Relaxed surfaces of YZr2Li3Co2N6 (Cm)

Miller indices refer to the conventional cell with roughly a = 5.8 Å, b = 9.9 Å, c = 5.4 Å, beta = 89.5°. A slab's termination, or an adsorbate's site, needn't be the most stable one. Unless it was free, the lattice is the bulk crystal's, which may come from another functional.

A (001) slab (8 Co, 12 Li, 24 N, 4 Y and 8 Zr atoms), relaxed in r2SCAN with the first 22 atoms held:
56
Lattice="5.8541 0 0 0 9.9666 0 0 0 25.8463" pbc="T T F"
N 1.975 0 10.918
N 4.902 4.983 10.918
N 4.888 1.811 11.051
N 1.961 3.172 11.051
N 1.961 6.794 11.051
N 4.888 8.156 11.051
Li 0.969 1.576 11.83
Li 3.896 3.407 11.83
Li 3.896 6.559 11.83
Li 0.969 8.391 11.83
Li 2.265 0 12.861
Li 5.192 4.983 12.861
Co 4.744 1.541 12.985
Co 1.817 3.443 12.985
Co 1.817 6.524 12.985
Co 4.744 8.426 12.985
N 1.052 1.785 13.838
N 3.979 3.198 13.838
N 3.979 6.768 13.838
N 1.052 8.182 13.838
N 3.913 0 13.903
N 0.986 4.983 13.903
Co 4.593 1.692 7.838
Co 1.666 3.292 7.838
Co 1.666 6.675 7.838
Co 4.593 8.275 7.838
N 0.508 1.944 8.333
N 3.435 3.039 8.333
N 3.435 6.928 8.333
N 0.508 8.022 8.333
N 3.926 0 8.541
N 0.999 4.983 8.541
Y 0.109 0 9.59
Y 3.036 4.983 9.59
Zr 3.08 1.583 9.952
Zr 0.153 3.4 9.952
Zr 0.153 6.566 9.952
Zr 3.08 8.384 9.952
Y 0.084 0 15.083
Y 3.011 4.983 15.083
Zr 2.946 1.68 15.213
Zr 0.019 3.303 15.213
Zr 0.019 6.663 15.213
Zr 2.946 8.286 15.213
N 2.096 0 16.355
N 4.89 1.741 16.367
N 1.963 3.242 16.367
N 5.023 4.983 16.355
N 1.963 6.724 16.367
N 4.89 8.226 16.367
Li 3.999 0 17.207
Li 1.023 1.646 17.244
Li 3.95 3.337 17.244
Li 1.072 4.983 17.207
Li 3.95 6.63 17.244
Li 1.023 8.32 17.244

A (010) slab (8 Co, 12 Li, 24 N, 4 Y and 8 Zr atoms), relaxed in r2SCAN with the first 28 atoms held:
56
Lattice="5.3355 0 0 0.0514 5.8539 0 0 0 33.8718" pbc="T T F"
N 1.229 1.951 12.633
N 4.033 3.944 12.659
Zr 0.066 5.8 12.802
Co 3.162 1.79 12.904
Li 2.025 3.878 12.868
N 4.072 0.95 14.444
Y 5.298 2.908 14.444
N 1.122 4.893 14.444
Li 3.067 5.165 14.444
Co 3.162 1.79 15.985
Li 2.025 3.878 16.02
Zr 0.066 5.8 16.087
N 4.033 3.944 16.229
N 1.229 1.951 16.255
N 4.008 1.017 17.643
N 1.255 4.878 17.617
Zr 0.04 2.873 17.785
Li 2 0.951 17.852
Co 3.188 4.717 17.887
N 1.096 1.966 19.428
Li 3.042 2.238 19.428
N 4.098 3.877 19.428
Y 5.323 5.835 19.428
Li 2 0.951 21.003
Co 3.188 4.717 20.968
Zr 0.04 2.873 21.07
N 4.008 1.017 21.212
N 1.255 4.878 21.239
Li 2.694 0.075 7.052
N 1.232 4.567 7.598
N 4.17 1.173 7.751
Zr 5.182 2.874 7.964
Co 2.401 3.879 8.721
Y 0.102 5.826 9.197
Li 3.07 1.641 9.287
N 1.133 2.111 9.424
N 4.083 3.83 9.517
Co 3.19 4.832 11.034
Li 1.936 1.031 11.054
N 3.99 0.989 11.217
Zr 5.267 2.864 11.159
N 1.272 4.92 11.279
N 1.247 1.993 22.593
N 4.016 3.916 22.655
Zr 5.292 5.791 22.712
Co 3.164 1.905 22.838
Li 1.962 3.958 22.818
N 4.057 0.903 24.355
N 1.158 5.037 24.448
Li 3.096 4.568 24.584
Y 0.077 2.899 24.675
Co 2.375 0.952 25.15
Zr 5.208 5.801 25.908
N 4.196 4.1 26.121
N 1.206 1.64 26.274
Li 2.719 3.002 26.82

A (001) slab (8 Co, 12 Li, 24 N, 4 Y and 8 Zr atoms), relaxed in r2SCAN with the first 22 atoms held:
56
Lattice="5.8541 0 0 0 9.9666 0 0 0 25.9705" pbc="T T F"
N 1.975 0 11.042
N 4.902 4.983 11.042
N 4.888 1.811 11.175
N 1.961 3.172 11.175
N 1.961 6.794 11.175
N 4.888 8.156 11.175
Li 0.969 1.576 11.954
Li 3.896 3.407 11.954
Li 3.896 6.559 11.954
Li 0.969 8.391 11.954
Li 2.265 0 12.985
Li 5.192 4.983 12.985
Co 4.744 1.541 13.109
Co 1.817 3.443 13.109
Co 1.817 6.524 13.109
Co 4.744 8.426 13.109
N 3.913 0 14.027
N 1.052 1.785 13.962
N 3.979 3.198 13.962
N 0.986 4.983 14.027
N 3.979 6.768 13.962
N 1.052 8.182 13.962
Li 4.843 5 7.7
Co 4.862 1.638 8.011
Co 1.952 3.39 7.984
Co 1.938 6.631 7.989
Co 4.819 8.273 7.994
N 0.979 4.987 8.534
N 3.853 6.703 8.538
N 3.884 3.267 8.595
N 0.878 8.072 8.626
N 3.973 9.919 8.61
N 0.952 1.884 8.652
Zr 2.88 1.611 9.86
Zr 2.901 8.375 9.942
Y 5.85 0.025 9.957
Zr 5.785 3.328 9.989
Y 2.891 4.976 9.979
Zr 0.005 6.615 10.074
Y 0.098 0.002 15.225
Zr 2.967 1.675 15.348
Y 2.982 5.001 15.322
Zr 2.955 8.288 15.324
Zr 0.064 3.334 15.494
Zr 0.05 6.648 15.484
N 1.991 6.813 16.448
N 2.111 0.001 16.487
N 4.918 1.741 16.525
N 1.992 3.154 16.455
N 4.94 4.982 16.451
N 4.918 8.227 16.526
Li 4.016 9.957 17.348
Li 1.083 1.608 17.404
Li 3.913 3.319 17.42
Li 3.91 6.661 17.422
Li 1.086 8.357 17.399

A (10-1) slab (12 Co, 18 Li, 36 N, 6 Y and 12 Zr atoms), relaxed in r2SCAN with the first 28 atoms held:
84
Lattice="7.886 0 0 0 9.9666 0 0 0 25.8547" pbc="T T F"
Co 1.365 1.541 11.611
Co 1.365 8.426 11.611
N 0.132 0 11.724
N 0.225 3.198 11.721
N 0.225 6.768 11.721
Li 1.779 4.983 11.822
Zr 6.416 1.643 11.999
Y 6.495 4.983 11.965
Zr 6.416 8.324 11.999
N 5.036 0 12.175
Li 3.677 1.576 12.166
Li 3.677 8.391 12.166
N 4.936 3.172 12.264
N 4.936 6.794 12.264
Co 3.521 3.443 13.591
Co 3.521 6.524 13.591
N 2.381 1.785 13.701
N 2.288 4.983 13.704
N 2.381 8.182 13.701
Li 3.934 0 13.802
Y 0.764 0 13.945
Zr 0.686 3.341 13.98
Zr 0.686 6.626 13.98
Li 5.833 3.407 14.146
Li 5.833 6.559 14.146
N 7.091 1.811 14.244
N 7.191 4.983 14.155
N 7.091 8.156 14.244
N 5.188 0 7.451
Li 5.097 4.983 7.73
Li 7.334 1.419 7.755
Co 4.854 1.688 7.772
Co 4.853 8.279 7.771
Li 7.332 8.545 7.761
N 3.777 3.2 7.851
N 3.777 6.766 7.85
N 0.951 0 8.031
Y 2.123 4.983 7.959
Zr 2.112 1.731 8.302
Zr 2.111 8.235 8.302
N 0.711 3.15 8.385
N 0.71 6.817 8.385
Co 7.083 3.397 9.551
Co 7.083 6.568 9.552
N 5.947 1.822 9.719
N 5.829 4.983 9.694
N 5.948 8.145 9.719
Li 7.631 0.003 9.756
Y 4.462 0 9.964
Zr 4.289 3.387 10.077
N 2.821 4.983 10.125
Zr 4.289 6.58 10.077
Li 1.494 3.466 10.242
Li 1.494 6.501 10.242
N 2.783 1.775 10.293
N 2.783 8.191 10.293
Co 5.784 1.579 15.61
N 4.466 3.3 15.621
N 4.466 6.667 15.621
Co 5.784 8.387 15.61
N 4.582 0 15.693
Li 5.894 4.983 15.674
Zr 2.929 1.635 15.959
Zr 2.929 8.332 15.959
Y 2.691 4.983 16.053
N 1.583 0 16.211
N 1.316 3.117 16.228
N 1.317 6.85 16.228
Li 0.266 1.383 16.559
Li 0.266 8.584 16.559
Co 7.685 3.655 17.172
Co 7.685 6.311 17.172
N 6.584 1.989 17.464
N 6.584 7.978 17.464
N 6.498 4.983 17.587
Zr 4.919 3.34 17.704
Zr 4.919 6.627 17.704
Y 5.263 0 17.915
N 3.582 1.708 18.018
N 3.582 8.258 18.018
N 3.565 4.983 18.149
Li 2.38 0 18.192
Li 2.248 3.261 18.389
Li 2.248 6.706 18.389

A (20-1) slab (16 Co, 24 Li, 48 N, 8 Y and 16 Zr atoms), relaxed in r2SCAN with the first 44 atoms held:
112
Lattice="9.9666 0 0 0 12.1261 0 0 0 25.2679" pbc="T T F"
Li 1.576 5.965 11.171
Li 8.391 5.965 11.171
Li 3.407 12.028 11.171
Li 6.559 12.028 11.171
N 0 4.684 11.623
N 4.983 10.747 11.623
N 3.172 4.807 11.674
N 6.794 4.807 11.674
N 1.811 10.87 11.674
N 8.156 10.87 11.674
Y 4.983 3.236 11.901
Zr 1.643 3.321 11.908
Zr 8.324 3.321 11.908
Y 0 9.299 11.901
Zr 3.341 9.384 11.908
Zr 6.626 9.384 11.908
N 3.198 1.628 12.198
N 6.768 1.628 12.198
N 0 1.717 12.171
N 1.785 7.691 12.198
N 8.182 7.691 12.198
N 4.983 7.78 12.171
Co 1.541 0.515 12.467
Co 8.426 0.515 12.467
Co 3.443 6.578 12.467
Co 6.524 6.578 12.467
Li 4.983 0.193 12.801
Li 0 6.256 12.801
Li 3.407 4.574 13.747
Li 6.559 4.574 13.747
Li 1.576 10.637 13.747
Li 8.391 10.637 13.747
N 4.983 3.293 14.199
N 0 9.356 14.199
N 1.811 3.417 14.25
N 8.156 3.417 14.25
N 3.172 9.48 14.25
N 6.794 9.48 14.25
Y 0 1.845 14.477
Zr 3.341 1.931 14.484
Zr 6.626 1.931 14.484
Y 4.983 7.908 14.477
Zr 1.643 7.994 14.484
Zr 8.324 7.994 14.484
Li 1.581 1.257 8.441
Li 8.386 1.257 8.441
Li 3.402 7.32 8.441
Li 6.564 7.32 8.441
Li 4.983 1.234 8.457
Li 0 7.298 8.457
N 4.983 6.05 8.967
N 0 12.113 8.967
N 3.216 0.148 9.165
N 6.751 0.148 9.165
N 1.768 6.211 9.165
N 8.199 6.211 9.165
Y 0 4.545 9.315
Y 4.983 10.608 9.315
Zr 3.358 4.785 9.528
Zr 6.609 4.785 9.528
Zr 1.625 10.848 9.528
Zr 8.341 10.848 9.528
N 1.78 3.092 9.626
N 4.983 3.053 9.571
N 8.186 3.092 9.626
N 0 9.116 9.571
N 3.203 9.155 9.626
N 6.764 9.155 9.626
Co 3.306 1.952 10.018
Co 6.66 1.952 10.018
Co 1.677 8.015 10.018
Co 8.29 8.015 10.018
Li 0 1.561 10.199
Li 4.983 7.624 10.199
N 1.736 0.246 14.672
N 8.231 0.246 14.672
N 3.248 6.309 14.672
N 6.719 6.309 14.672
N 4.983 0.289 14.852
N 0 6.352 14.852
Co 1.532 5.063 15.143
Co 8.435 5.063 15.143
Co 3.452 11.126 15.143
Co 6.515 11.126 15.143
Li 4.983 4.901 15.209
Li 0 10.964 15.209
Zr 1.649 0.381 16.795
Zr 8.318 0.381 16.795
N 0 1.724 16.844
N 3.143 1.917 16.802
N 6.823 1.917 16.802
Zr 3.335 6.444 16.795
Zr 6.632 6.444 16.795
N 4.983 7.787 16.844
N 1.84 7.98 16.802
N 8.127 7.98 16.802
N 1.903 4.893 17.141
N 8.063 4.893 17.141
N 3.08 10.956 17.141
N 6.887 10.956 17.141
Y 4.983 0.384 17.164
Li 1.286 3.096 17.212
Li 8.68 3.096 17.212
Co 3.63 3.67 17.151
Co 6.337 3.67 17.151
N 4.983 4.911 17.185
Y 0 6.447 17.164
Li 3.697 9.159 17.212
Li 6.27 9.159 17.212
Co 1.353 9.733 17.151
Co 8.613 9.733 17.151
N 0 10.974 17.185
